Relaxed structures from a DFT study of I on S's site in free-standing monolayer 1T-HfS2

They can include metastable forms and reference structures, such as a clean host or a free molecule. Learned potentials proposed many of the starting structures, and made any amorphous part.

A slab (Hf36IS71, net moment 1 μB), relaxed in rev-vdW-DF2:
108
Lattice="21.7761 0 0 -10.888 18.8586 0 0 0 19" pbc="T T F"
S 9.068 1.048 7.765
S 12.702 1.048 7.757
S 16.343 1.05 7.781
S 5.433 1.052 7.797
S 3.66 4.207 7.777
S 7.259 4.193 7.778
S 10.884 4.193 7.75
S 14.513 4.194 7.763
S 18.118 4.207 7.761
S -1.812 7.324 7.78
S 1.816 7.323 7.787
S 5.448 7.334 7.776
S 9.071 7.335 7.765
S 12.699 7.336 7.759
S 16.327 7.337 7.763
S -3.63 10.478 7.757
S 0.001 10.475 7.75
S 3.631 10.475 7.761
S 7.261 10.476 7.754
S 10.886 10.479 7.766
S 14.513 10.479 7.751
S -5.448 13.624 7.766
S -1.816 13.622 7.755
S 1.814 13.62 7.753
S 5.447 13.621 7.762
S 9.076 13.617 7.777
S 12.701 13.619 7.779
S 10.89 16.728 7.778
S -7.268 16.771 7.798
S -3.635 16.766 7.761
S -0.002 16.763 7.755
S 3.633 16.763 7.751
S 7.27 16.768 7.788
S 1.772 1.073 7.893
S 20.009 1.071 7.884
S 0.003 4.138 7.884
Hf 9.087 3.145 9.215
Hf 12.687 3.145 9.206
Hf 16.275 3.142 9.243
Hf 1.951 3.223 9.22
Hf 19.824 3.222 9.208
Hf -3.657 6.336 9.243
Hf -0.001 6.304 9.247
Hf 7.272 6.294 9.229
Hf 10.888 6.291 9.213
Hf 14.504 6.294 9.216
Hf -5.453 9.442 9.205
Hf -1.813 9.441 9.205
Hf 1.813 9.44 9.209
Hf 5.452 9.441 9.213
Hf 9.077 9.427 9.218
Hf 12.698 9.427 9.214
Hf -7.253 12.56 9.216
Hf -3.626 12.575 9.206
Hf 0 12.576 9.204
Hf 3.625 12.575 9.204
Hf 7.252 12.559 9.215
Hf 10.888 12.557 9.231
Hf -5.434 15.712 9.22
Hf -1.812 15.714 9.21
Hf 1.811 15.714 9.205
Hf 5.434 15.712 9.21
Hf 10.888 18.701 9.219
Hf -3.621 18.852 9.22
Hf 0 18.855 9.205
Hf 3.621 18.852 9.205
Hf 7.244 18.85 9.248
Hf 5.5 3.142 9.262
Hf 3.657 6.335 9.257
Hf -9.044 15.668 9.263
Hf 9.044 15.667 9.259
Hf -7.244 18.85 9.263
S 3.666 2.106 10.706
S 7.283 2.088 10.695
S 10.891 2.09 10.662
S 14.496 2.088 10.68
S 18.108 2.106 10.69
S 9.082 5.237 10.669
S 12.698 5.236 10.661
S 16.313 5.249 10.673
S -1.844 5.267 10.689
S 1.838 5.269 10.698
S 5.463 5.252 10.689
S -3.634 8.404 10.68
S -0.002 8.397 10.675
S 3.631 8.407 10.689
S 7.26 8.389 10.67
S 10.889 8.38 10.672
S 14.517 8.387 10.661
S -5.438 11.525 10.662
S -1.813 11.529 10.657
S 1.813 11.53 10.657
S 5.437 11.528 10.664
S 9.067 11.519 10.671
S 12.708 11.517 10.67
S 10.887 14.646 10.691
S -7.24 14.651 10.696
S -3.622 14.664 10.664
S 0.001 14.667 10.662
S 3.623 14.666 10.658
S 7.238 14.653 10.691
S -9.064 17.775 10.706
S -5.43 17.803 10.689
S -1.808 17.807 10.663
S 1.812 17.808 10.657
S 5.43 17.805 10.676
S 9.06 17.776 10.699
I -0.004 2.098 11.25
